Relaxed structures: Fm-3m Ag(110) on P-4m2 AlGaAs2(100) [zincblende (110)]

6 cells of Ag(110) on 3 of AlGaAs2(100), with [1-11] along [011]; the film is strained by −1.8% and −2.1% in the plane and +2.2% along its normal. The learned potential PET-MAD placed the film on the substrate, for up to three pairs of terminations. DFT then relaxed up to 6 Å on each side of the interface, with the rest of the substrate held and the rest of the film rigid, and the same atoms of each slab alone.

The interface (Ag48Al18As36Ga18), relaxed in r2SCAN+rVV10:
120
Lattice="3.9959 5.6719 0 -7.9918 5.6719 0 0 0 48" pbc="T T F"
As -2.001 4.082 6.787
As 1.995 4.082 6.787
As -2.001 9.754 6.787
Ga -3.999 5.254 7.479
Ga -0.003 5.254 7.479
Ga -3.999 10.925 7.479
Al -1.998 2.846 8.919
Al 1.998 2.847 8.919
Al -1.998 8.518 8.919
As -0.002 1.431 9.036
As -3.998 7.103 9.036
As -0.002 7.103 9.036
As -1.995 4.216 10.991
As 2.001 4.216 10.991
Ga -3.992 5.654 11.034
Ga 0.003 5.654 11.034
As -1.995 9.888 10.991
Ga -3.992 11.325 11.034
As 0 1.421 13.013
Al -1.998 2.836 13.013
Al 1.998 2.836 13.013
As -3.996 7.093 13.013
As 0 7.093 13.013
Al -1.998 8.508 13.013
Ga 0 0 15.011
As -1.998 4.251 15.011
As 1.998 4.251 15.011
Ga -3.996 5.672 15.011
Ga 0 5.672 15.011
As -1.998 9.923 15.011
As 0 1.421 17.009
Al -1.998 2.836 17.009
Al 1.998 2.836 17.009
As -3.996 7.093 17.009
As 0 7.093 17.009
Al -1.998 8.508 17.009
Ga 0 0 19.007
As -1.998 4.251 19.007
As 1.998 4.251 19.007
Ga -3.996 5.672 19.007
Ga 0 5.672 19.007
As -1.998 9.923 19.007
As 0 1.421 21.005
Al -1.998 2.836 21.005
Al 1.998 2.836 21.005
As -3.996 7.093 21.005
As 0 7.093 21.005
Al -1.998 8.508 21.005
Ga 0 0 23.003
As -1.998 4.251 23.003
As 1.998 4.251 23.003
Ga -3.996 5.672 23.003
Ga 0 5.672 23.003
As -1.998 9.923 23.003
As 0.011 1.43 24.989
Al -2.004 2.828 25.002
As -4 7.083 24.999
As -0.02 7.098 24.989
Al -5.984 8.517 25.014
Al -2.011 8.509 25.001
Ga -0.02 5.621 26.928
Ga 0.016 0.046 27.006
As -2.027 4.208 27.025
As 2.016 4.299 26.982
Ga -4.005 5.635 26.975
As -1.998 9.908 27.017
As -4.129 7.207 28.865
Al -1.95 8.314 28.863
As 0.08 1.491 28.974
Al -2.068 2.697 28.997
As 0.029 6.799 29.101
Al 1.962 3.127 29.153
Ag 0.89 4.899 30.836
Ag 3.603 5.585 30.905
Ag -5.687 6.49 30.921
Ag -4.407 3.165 30.967
Ag -1.776 4.092 31.086
Ag -3.037 7.689 31.187
Ag 0.24 2.454 32.311
Ag -5.179 9.083 32.334
Ag 1.595 7.257 32.401
Ag -1.031 6.336 32.54
Ag -2.424 10.023 32.525
Ag -3.751 5.362 32.574
Ag -1.728 3.91 33.93
Ag 0.915 4.846 33.869
Ag 3.558 5.801 33.855
Ag -5.787 6.777 33.902
Ag -3.115 7.717 33.997
Ag -0.411 8.653 33.971
Ag 0.237 2.499 35.371
Ag -3.763 5.335 35.424
Ag -1.094 6.278 35.417
Ag 1.584 7.205 35.378
Ag -5.105 9.132 35.374
Ag -2.442 10.089 35.417
Ag -1.764 3.919 36.862
Ag 0.9 4.865 36.862
Ag 3.564 5.81 36.862
Ag -5.76 6.755 36.862
Ag -3.096 7.7 36.862
Ag -0.432 8.646 36.862
Ag 0.236 2.503 38.323
Ag -3.76 5.339 38.323
Ag -1.096 6.284 38.323
Ag 1.568 7.229 38.323
Ag -5.092 9.12 38.323
Ag -2.428 10.065 38.323
Ag -1.766 3.92 39.838
Ag 0.898 4.866 39.838
Ag 3.562 5.811 39.838
Ag -5.762 6.756 39.838
Ag -3.098 7.702 39.838
Ag -0.434 8.647 39.838
Ag 0.23 2.502 41.214
Ag -3.766 5.338 41.214
Ag -1.102 6.283 41.214
Ag 1.562 7.229 41.214
Ag -5.098 9.119 41.214
Ag -2.434 10.065 41.214

The strained slab of Fm-3m Ag(110) alone (Ag48), relaxed in r2SCAN+rVV10:
48
Lattice="3.9959 5.6719 0 -7.9918 5.6719 0 0 0 24" pbc="T T F"
Ag -1.771 3.923 6.908
Ag 0.894 4.867 6.906
Ag 3.559 5.808 6.908
Ag -5.765 6.754 6.907
Ag -3.103 7.707 6.91
Ag -0.439 8.653 6.908
Ag 0.23 2.501 8.283
Ag -3.765 5.342 8.289
Ag -1.103 6.287 8.284
Ag 1.562 7.23 8.285
Ag -5.101 9.119 8.29
Ag -2.435 10.066 8.293
Ag -1.766 3.92 9.804
Ag 0.896 4.866 9.803
Ag 3.56 5.811 9.806
Ag -5.763 6.756 9.807
Ag -3.1 7.702 9.808
Ag -0.435 8.645 9.803
Ag 0.229 2.502 11.262
Ag -3.766 5.335 11.262
Ag -1.102 6.281 11.264
Ag 1.561 7.228 11.264
Ag -5.099 9.119 11.265
Ag -2.434 10.063 11.265
Ag -1.769 3.918 12.742
Ag 0.895 4.863 12.742
Ag 3.559 5.808 12.742
Ag -5.765 6.754 12.742
Ag -3.101 7.699 12.742
Ag -0.437 8.644 12.742
Ag 0.231 2.501 14.203
Ag -3.765 5.337 14.203
Ag -1.1 6.282 14.203
Ag 1.563 7.228 14.203
Ag -5.097 9.118 14.203
Ag -2.433 10.064 14.203
Ag -1.771 3.919 15.718
Ag 0.893 4.864 15.718
Ag 3.557 5.809 15.718
Ag -5.766 6.755 15.718
Ag -3.103 7.7 15.718
Ag -0.439 8.645 15.718
Ag 0.226 2.501 17.094
Ag -3.77 5.337 17.094
Ag -1.107 6.282 17.094
Ag 1.558 7.227 17.094
Ag -5.102 9.118 17.094
Ag -2.438 10.063 17.094

The interface (Ag48Al18As36Ga18), relaxed in r2SCAN+rVV10:
120
Lattice="3.9959 5.6719 0 -7.9918 5.6719 0 0 0 48" pbc="T T F"
As -0.009 1.241 6.771
As -4.005 6.913 6.771
As -0.009 6.913 6.771
Al -2.007 2.427 7.428
Al -6.002 8.099 7.428
Al -2.006 8.099 7.428
Ga 0 0.022 8.919
Ga -3.996 5.694 8.919
Ga 0 5.694 8.919
As -5.995 4.26 9.01
As -1.999 4.26 9.01
As 1.997 4.26 9.01
As -0.003 1.405 10.985
Al -2 2.828 11.011
As -3.999 7.076 10.985
As -0.003 7.076 10.985
Al -5.996 8.499 11.011
Al -2 8.499 11.011
Ga 0 0 12.996
As -1.998 4.251 12.996
As 1.998 4.251 12.996
Ga -3.996 5.672 12.996
Ga 0 5.672 12.996
As -1.998 9.923 12.996
As 0 1.421 14.994
Al -1.998 2.836 14.994
Al 1.998 2.836 14.994
As -3.996 7.093 14.994
As 0 7.093 14.994
Al -1.998 8.508 14.994
Ga 0 0 16.992
As -1.998 4.251 16.992
As 1.998 4.251 16.992
Ga -3.996 5.672 16.992
Ga 0 5.672 16.992
As -1.998 9.923 16.992
As 0 1.421 18.99
Al -1.998 2.836 18.99
Al 1.998 2.836 18.99
As -3.996 7.093 18.99
As 0 7.093 18.99
Al -1.998 8.508 18.99
Ga 0 0 20.988
As -1.998 4.251 20.988
As 1.998 4.251 20.988
Ga -3.996 5.672 20.988
Ga 0 5.672 20.988
As -1.998 9.923 20.988
As 0 1.421 22.986
Al -1.998 2.836 22.986
Al 1.998 2.836 22.986
As -3.996 7.093 22.986
As 0 7.093 22.986
Al -1.998 8.508 22.986
As -2.003 4.23 24.994
As -5.979 4.251 24.984
As 1.978 4.252 24.981
Ga -3.985 5.672 24.987
Ga -0.014 5.664 24.977
Ga -3.999 11.329 24.982
As -3.982 7.144 26.929
Al -6.017 8.459 26.933
As -0.021 1.366 27.001
Al -1.998 2.794 26.987
As 0.006 7.058 27.002
Al -1.977 8.534 27.007
Ga 0.045 5.426 28.817
As -2.154 4.334 28.885
As -5.887 4.286 28.997
Ga -4.035 11.183 28.958
As 2.057 3.935 29.107
Ga -4.025 5.995 29.125
Ag -5.069 7.679 30.849
Ag -3.657 3.574 30.949
Ag -2.355 8.364 30.918
Ag 1.595 5.925 30.964
Ag 0.249 1.166 31.084
Ag -1.019 4.776 31.184
Ag -5.723 5.212 32.338
Ag -3.142 6.177 32.364
Ag -4.374 10.013 32.414
Ag 0.995 3.413 32.531
Ag -0.399 7.105 32.537
Ag -1.719 2.436 32.574
Ag 0.298 0.992 33.932
Ag -3.755 3.857 33.916
Ag -5.053 7.601 33.876
Ag -2.407 8.554 33.867
Ag -1.083 4.79 33.999
Ag 1.614 5.73 33.972
Ag -1.736 2.412 35.431
Ag 0.932 3.356 35.422
Ag -5.729 5.251 35.383
Ag -3.075 6.209 35.385
Ag -0.413 7.165 35.426
Ag -4.383 9.959 35.391
Ag 0.263 0.998 36.867
Ag -3.733 3.834 36.867
Ag -1.069 4.779 36.867
Ag 1.595 5.724 36.867
Ag -5.065 7.615 36.867
Ag -2.401 8.56 36.867
Ag -1.732 2.417 38.328
Ag 0.932 3.363 38.328
Ag -5.728 5.253 38.328
Ag -3.064 6.199 38.328
Ag -0.4 7.144 38.328
Ag -4.396 9.98 38.328
Ag 0.262 0.999 39.843
Ag -3.734 3.835 39.843
Ag -1.07 4.78 39.843
Ag 1.594 5.726 39.843
Ag -5.066 7.616 39.843
Ag -2.402 8.562 39.843
Ag -1.738 2.417 41.219
Ag 0.926 3.362 41.219
Ag -5.734 5.253 41.219
Ag -3.07 6.198 41.219
Ag -0.406 7.143 41.219
Ag -4.402 9.979 41.219
